Relaxed point defects in Ba2Nb5O9 (P4/mmm)

Each is one defect in a periodic cell, named by the atoms that it adds and removes. Nearby atoms may have rearranged, and its site needn't be the most stable one. Unless it was free, the lattice is the bulk crystal's, which may come from another functional.

One interstitial He atom (Ba10HeNb25O45), relaxed in r2SCAN with the lattice free:
81
Lattice="8.3647 -4.1824 0 4.1824 8.3647 0 0 0 12.2621" pbc="T T T"
O 6.275 2.09 1.949
O 6.27 -2.086 1.954
Ba 4.181 0.003 2.049
Ba 8.362 -0.004 2.049
O 2.098 2.096 1.954
O 10.452 2.085 1.954
Ba 4.188 4.184 2.049
Ba 8.369 4.177 2.049
O 6.28 6.267 1.954
Ba 0.001 -0.001 2.076
O 4.184 -2.092 3.995
O 8.366 -2.084 3.988
O 2.101 -0.001 3.988
O 6.271 0.001 3.994
O 4.185 2.094 3.994
O 8.364 2.087 3.994
O 2.093 4.182 3.995
O 6.279 4.18 3.994
O 10.449 4.181 3.988
O 4.184 6.264 3.988
Nb 6.271 -2.088 4.114
Nb 2.096 2.095 4.114
Nb 6.275 2.09 4.115
Nb 10.454 2.086 4.114
Nb 6.279 6.269 4.114
O 0.001 -0.001 6.016
Nb 4.184 -2.092 6.113
Nb 8.366 -2.089 6.102
Nb 2.095 0 6.102
O 4.185 0 6.103
Nb 6.274 0 6.111
O 8.366 0.001 6.103
Nb 4.185 2.091 6.111
Nb 8.365 2.09 6.111
Nb 2.093 4.182 6.113
O 4.184 4.18 6.103
Nb 6.276 4.18 6.111
O 8.364 4.181 6.103
Nb 10.454 4.181 6.102
Nb 4.184 6.27 6.102
Nb 6.276 -2.095 8.108
He 0.001 -0.001 8.087
Nb 2.09 2.09 8.108
Nb 6.275 2.09 8.106
Nb 10.46 2.091 8.108
Nb 6.274 6.275 8.108
O 4.184 -2.092 8.226
O 8.365 -2.033 8.22
O 2.151 0 8.22
O 6.265 0 8.226
O 4.185 2.1 8.226
O 8.365 2.081 8.226
O 2.093 4.182 8.226
O 6.285 4.18 8.226
O 10.398 4.18 8.22
O 4.185 6.214 8.22
Ba 4.181 0.001 10.172
Ba 8.364 -0.004 10.172
Ba 4.186 4.185 10.172
Ba 8.369 4.18 10.172
O 6.276 -2.095 10.281
O 2.09 2.09 10.281
O 6.275 2.09 10.275
O 10.46 2.091 10.281
O 6.274 6.276 10.281
Ba 0.001 -0.001 10.387
O 4.184 -2.092 12.248
O 6.269 -0.001 12.246
O 4.184 2.096 12.246
Nb 6.275 2.09 12.243
O 8.366 2.084 12.246
O 2.093 4.182 12.248
O 6.281 4.181 12.246
Nb 6.265 -2.08 12.252
O 8.365 -2.086 12.257
O 2.099 0 12.257
Nb 2.105 2.101 12.252
Nb 10.445 2.08 12.252
O 10.451 4.181 12.257
O 4.184 6.266 12.257
Nb 6.285 6.26 12.252

One interstitial C atom (Ba10CNb25O45), relaxed in r2SCAN with the lattice free:
81
Lattice="8.3687 -4.1844 0 4.1844 8.3687 0 0 0 12.2989" pbc="T T T"
O 6.285 -2.098 1.966
O 2.095 2.09 1.954
O 6.274 2.093 1.966
O 10.46 2.084 1.966
O 6.283 6.28 1.966
Ba 4.204 -0.019 2.057
Ba 8.356 0.014 2.057
Ba 4.204 4.198 2.057
Ba 8.372 4.182 2.072
Ba 12.54 4.166 2.057
O 8.378 -2.096 4.009
O 2.097 0.004 4.009
O 6.28 -0.003 4.021
O 4.181 2.091 4.009
O 8.373 2.095 4.024
O 2.094 4.175 4.009
O 6.285 4.181 4.024
O 10.459 4.183 4.024
O 4.187 6.274 4.021
O 8.371 6.269 4.024
Nb 6.283 -2.097 4.13
Nb 2.095 2.09 4.074
Nb 6.276 2.092 4.13
Nb 10.462 2.086 4.13
Nb 6.282 6.278 4.13
Nb 8.267 -2.098 6.145
Nb 2.098 -0.107 6.145
O 4.188 -0.001 6.145
Nb 6.28 -0.003 6.145
O 8.371 -0.004 6.145
Nb 10.461 0.102 6.145
C 2.095 2.09 6.145
Nb 4.292 2.092 6.145
Nb 8.379 2.09 6.145
O 4.186 4.183 6.145
Nb 6.28 4.175 6.145
O 8.372 4.182 6.145
Nb 10.464 4.189 6.145
Nb 4.187 6.274 6.145
Nb 8.365 6.274 6.145
O 4.189 8.365 6.145
Nb 6.283 -2.097 8.161
Nb 2.095 2.09 8.217
Nb 6.276 2.092 8.161
Nb 10.462 2.086 8.161
Nb 6.282 6.278 8.161
O 8.378 -2.096 8.282
O 2.097 0.004 8.282
O 6.28 -0.003 8.269
O 4.181 2.091 8.282
O 8.373 2.095 8.266
O 2.094 4.175 8.282
O 6.285 4.181 8.266
O 10.459 4.183 8.266
O 4.187 6.274 8.269
O 8.371 6.269 8.266
Ba 4.204 -0.019 10.233
Ba 8.356 0.014 10.233
Ba 4.204 4.198 10.233
Ba 8.372 4.182 10.218
Ba 12.54 4.166 10.233
O 6.285 -2.098 10.325
O 2.095 2.09 10.336
O 6.274 2.093 10.325
O 10.46 2.084 10.325
O 6.283 6.28 10.325
O 4.189 -2.094 12.295
Nb 6.283 -2.101 12.295
O 8.376 -2.097 12.295
O 2.098 0.002 12.295
O 6.28 -0.003 12.295
Nb 2.095 2.09 12.295
O 4.183 2.092 12.295
Nb 6.276 2.095 12.295
O 8.37 2.089 12.295
Nb 10.458 2.086 12.295
O 2.093 4.177 12.295
O 6.279 4.184 12.295
O 10.464 4.18 12.295
O 4.187 6.274 12.295
Nb 6.285 6.278 12.295

One interstitial B atom (BBa10Nb25O45), relaxed in r2SCAN with the lattice free:
81
Lattice="8.372 -4.186 0 4.186 8.372 0 0 0 12.319" pbc="T T T"
O 2.096 2.09 1.94
O 6.28 -2.096 1.968
O 6.284 2.091 1.968
O 10.467 2.092 1.968
O 6.283 6.275 1.968
Ba 4.204 -0.021 2.059
Ba 8.36 0.016 2.059
Ba 4.208 4.199 2.059
Ba 8.375 4.183 2.071
Ba 12.542 4.168 2.059
O 8.375 -2.093 4.014
O 2.094 -0.002 4.014
O 6.282 -0.003 4.031
O 4.189 2.088 4.014
O 8.381 2.098 4.033
O 2.098 4.183 4.014
O 6.289 4.178 4.033
O 10.461 4.189 4.033
O 4.189 6.276 4.031
O 8.369 6.269 4.033
Nb 6.276 -2.095 4.137
Nb 2.096 2.09 4.056
Nb 6.288 2.09 4.137
Nb 10.469 2.096 4.137
Nb 6.281 6.271 4.137
Nb 8.291 -2.097 6.155
Nb 2.097 -0.087 6.155
O 4.193 -0.006 6.155
Nb 6.282 -0.003 6.155
O 8.371 0 6.155
Nb 10.467 0.082 6.155
B 2.096 2.09 6.155
Nb 4.273 2.092 6.155
Nb 8.38 2.091 6.155
O 4.192 4.187 6.155
Nb 6.283 4.179 6.155
O 8.375 4.183 6.155
Nb 10.467 4.188 6.155
Nb 4.189 6.276 6.155
Nb 8.37 6.275 6.155
O 4.186 8.365 6.155
Nb 6.276 -2.095 8.174
Nb 6.288 2.09 8.174
Nb 10.469 2.096 8.174
Nb 6.281 6.271 8.174
O 8.375 -2.093 8.297
O 2.094 -0.002 8.297
O 6.282 -0.003 8.28
Nb 2.096 2.09 8.255
O 4.189 2.088 8.297
O 8.381 2.098 8.278
O 2.098 4.183 8.297
O 6.289 4.178 8.278
O 10.461 4.189 8.278
O 4.189 6.276 8.28
O 8.369 6.269 8.278
Ba 8.375 4.183 10.24
O 6.28 -2.096 10.343
Ba 4.204 -0.021 10.252
Ba 8.36 0.016 10.252
O 6.284 2.091 10.343
O 10.467 2.092 10.343
Ba 4.208 4.199 10.252
Ba 12.542 4.168 10.252
O 6.283 6.275 10.343
O 2.096 2.09 10.371
Nb 6.286 -2.101 12.315
O 8.375 -2.098 12.315
O 2.098 -0.003 12.315
O 6.282 -0.003 12.315
Nb 2.096 2.09 12.315
O 4.189 2.092 12.315
Nb 6.278 2.095 12.315
O 8.376 2.09 12.315
Nb 10.463 2.086 12.315
O 2.094 4.184 12.315
O 6.282 4.183 12.315
O 10.468 4.184 12.315
O 4.189 6.276 12.315
Nb 6.287 6.281 12.315
O 8.374 6.276 12.315

One interstitial N atom (Ba10NNb25O45, net moment 1.2 μB), relaxed in r2SCAN with the lattice free:
81
Lattice="8.369 -4.1845 0 4.1845 8.369 0 0 0 12.2811" pbc="T T T"
O 4.194 -2.087 -0.001
Nb 6.288 -2.095 -0.001
O 8.387 -2.091 -0.001
O 2.102 0.016 -0.001
O 6.283 0.004 -0.001
Nb 2.099 2.097 -0.001
O 4.179 2.1 -0.001
Nb 6.279 2.104 -0.001
O 8.373 2.095 -0.001
Nb 10.46 2.092 -0.001
O 2.096 4.177 -0.001
O 6.282 4.192 -0.001
O 10.469 4.186 -0.001
O 4.191 6.281 -0.001
Nb 6.291 6.285 -0.001
O 6.292 -2.093 1.966
O 2.099 2.097 1.982
O 6.274 2.102 1.966
O 10.463 2.088 1.966
O 6.288 6.29 1.966
Ba 4.211 -0.014 2.062
Ba 8.356 0.023 2.062
Ba 4.209 4.209 2.062
Ba 8.376 4.189 2.074
Ba 12.542 4.169 2.062
O 4.194 -2.096 4.018
O 8.371 -2.09 4.007
O 2.101 0 4.007
O 6.283 0.004 4.016
O 4.195 2.098 4.007
O 8.372 2.105 4.018
O 2.097 4.193 4.007
O 6.291 4.192 4.018
O 10.46 4.185 4.018
O 4.191 6.281 4.016
Nb 6.295 -2.094 4.127
Nb 2.099 2.097 4.057
Nb 6.272 2.102 4.127
Nb 10.462 2.085 4.127
Nb 6.289 6.293 4.127
Nb 4.184 -2.087 6.14
Nb 8.248 -2.092 6.14
Nb 2.103 -0.124 6.14
O 0.016 0.008 6.14
O 4.187 0.014 6.14
Nb 6.283 0.004 6.14
O 8.38 -0.005 6.14
Nb 10.463 0.132 6.14
N 2.099 2.097 6.14
Nb 4.319 2.101 6.14
Nb 8.382 2.096 6.14
O 4.182 4.185 6.14
Nb 6.282 4.182 6.14
O 8.376 4.189 6.14
Nb 10.469 4.196 6.14
Nb 4.191 6.281 6.14
Nb 6.295 -2.094 8.153
Nb 2.099 2.097 8.223
Nb 6.272 2.102 8.153
Nb 10.462 2.085 8.153
Nb 6.289 6.293 8.153
O 4.194 -2.096 8.262
O 8.371 -2.09 8.273
O 2.101 0 8.273
O 6.283 0.004 8.264
O 4.195 2.098 8.273
O 8.372 2.105 8.262
O 2.097 4.193 8.273
O 6.291 4.192 8.262
O 10.46 4.185 8.262
O 4.191 6.281 8.264
Ba 4.211 -0.014 10.218
Ba 8.356 0.023 10.218
Ba 4.209 4.209 10.218
Ba 8.376 4.189 10.206
Ba 12.542 4.169 10.218
O 6.292 -2.093 10.314
O 2.099 2.097 10.298
O 6.274 2.102 10.314
O 10.463 2.088 10.314
O 6.288 6.29 10.314

One interstitial Cl atom (Ba10ClNb25O45), relaxed in r2SCAN with the lattice free:
81
Lattice="8.4411 -4.2162 0 4.2195 8.4304 0 0 0 12.2893" pbc="T T T"
O 6.3 -2.02 1.92
O 1.777 2.144 1.899
O 10.515 2.22 1.97
O 6.34 2.266 1.955
O 6.278 6.377 1.977
Ba 4.207 -0.002 2.104
Ba 8.433 4.293 2.115
Ba 8.407 0.127 2.227
Ba 4.224 4.362 2.189
Ba 4.182 8.356 2.319
O 4.186 -2.042 4.024
O 8.387 -2.044 4.043
O 2.086 0.061 4.032
O 6.278 0.077 4.024
O 10.508 0.066 4.025
O 4.163 2.179 4.004
O 8.39 2.198 4.039
O 6.289 4.287 4.036
O 10.499 4.285 4.038
Nb 2.046 2.171 4.141
O 4.178 6.349 4.055
Nb 6.288 -2.031 4.161
Nb 6.273 2.192 4.154
Nb 10.49 2.176 4.177
Nb 6.308 6.382 4.175
O 8.4 -4.153 6.14
Nb 4.193 -2.041 6.14
Nb 8.405 -2.041 6.14
Nb 2.073 0.072 6.14
O 4.178 0.069 6.14
Nb 6.283 0.067 6.14
O 8.394 0.068 6.14
Nb 10.505 0.051 6.14
Nb 4.175 2.174 6.14
Nb 8.392 2.175 6.14
O 4.173 4.275 6.14
Nb 6.288 4.271 6.14
O 8.397 4.285 6.14
Nb 10.506 4.28 6.14
Nb 4.18 6.385 6.14
Nb 6.288 -2.031 8.12
Nb 2.046 2.171 8.14
Nb 6.273 2.192 8.127
Nb 10.49 2.176 8.104
Nb 6.308 6.382 8.106
O 8.387 -2.044 8.238
O 2.086 0.061 8.249
O 8.39 2.198 8.241
O 6.289 4.287 8.245
O 10.499 4.285 8.243
O 4.178 6.349 8.226
O 4.186 -2.042 8.257
O 6.278 0.077 8.257
O 10.508 0.066 8.256
O 4.163 2.179 8.277
Ba 4.182 8.356 9.962
Ba 8.407 0.127 10.054
Ba 4.224 4.362 10.092
Ba 4.207 -0.002 10.177
Ba 8.433 4.293 10.166
O 10.515 2.22 10.311
O 6.34 2.266 10.326
O 6.278 6.377 10.304
O 6.3 -2.02 10.361
O 1.777 2.144 10.382
O 8.231 -3.348 12.285
Nb 6.51 -2.253 12.285
O 4.112 -2 12.285
O 8.239 -1.103 12.285
O 2.108 -0.005 12.285
O 10.497 0.216 12.285
O 6.111 0.299 12.285
Nb 1.424 1.989 12.285
Nb 6.549 2.137 12.285
O 8.427 2.135 12.285
Nb 10.638 2.076 12.285
Cl 3.994 2.309 12.285
O 6.351 4.341 12.285
O 10.174 4.3 12.285
O 4.145 6.353 12.285
Nb 6.405 6.379 12.285
